Relaxed crystal structures

CeRh3B (Pm-3m), relaxed in PBE:
{"group": "Pm-3m", "cell": {"a": 4.231}, "sites": [["Ce", "1a", 0, 0, 0], ["Rh", "3c", 0, 0.5, 0.5], ["B", "1b", 0.5, 0.5, 0.5]]}

CeOs3B2 (P6/mmm), relaxed in PBE:
{"group": "P6/mmm", "cell": {"a": 5.595, "c": 3.007}, "sites": [["Ce", "1a", 0, 0, 0], ["Os", "3g", 0.5, 0, 0.5], ["B", "2c", "1/3", "2/3", 0]]}

CeTa2B6 (Immm), relaxed in PBE:
{"group": "Immm", "cell": {"a": 7.234, "b": 8.599, "c": 3.215}, "sites": [["Ce", "2a", 0, 0, 0], ["Ta", "4h", 0, 0.3433, 0.5], ["B", "4f", 0.1636, 0.5, 0], ["B", "8n", 0.2369, 0.3043, 0]]}

CeV2B6 (Immm), no spin, relaxed in PBE:
{"group": "Immm", "cell": {"a": 6.738, "b": 8.355, "c": 3.114}, "sites": [["Ce", "2a", 0, 0, 0], ["V", "4h", 0, 0.3451, 0.5], ["B", "4f", 0.1398, 0.5, 0], ["B", "8n", 0.2352, 0.3026, 0]]}

Ce2Ir6B3 (P-6m2), relaxed in PBE:
{"group": "P-6m2", "cell": {"a": 5.562, "c": 5.924}, "sites": [["Ce", "1a", 0, 0, 0], ["Ce", "1b", 0, 0, 0.5], ["Ir", "6n", 0.501, 0.499, 0.251], ["B", "1c", "1/3", "2/3", 0], ["B", "1e", "2/3", "1/3", 0], ["B", "1d", "1/3", "2/3", 0.5]]}

Ce2Ir6B3 (Pmm2), relaxed in PBE:
{"group": "Pmm2", "cell": {"a": 2.959, "b": 5.557, "c": 9.643}, "sites": [["Ce", "1a", 0, 0, 0], ["Ce", "1b", 0, 0.5, 0.4901], ["Ir", "1d", 0.5, 0.5, -0.0035], ["Ir", "1c", 0.5, 0, 0.4855], ["Ir", "2h", 0.5, 0.242, 0.2472], ["Ir", "2h", 0.5, 0.2478, 0.7434], ["B", "1a", 0, 0, 0.6395], ["B", "1b", 0, 0.5, 0.8294], ["B", "1b", 0, 0.5, 0.1794]]}
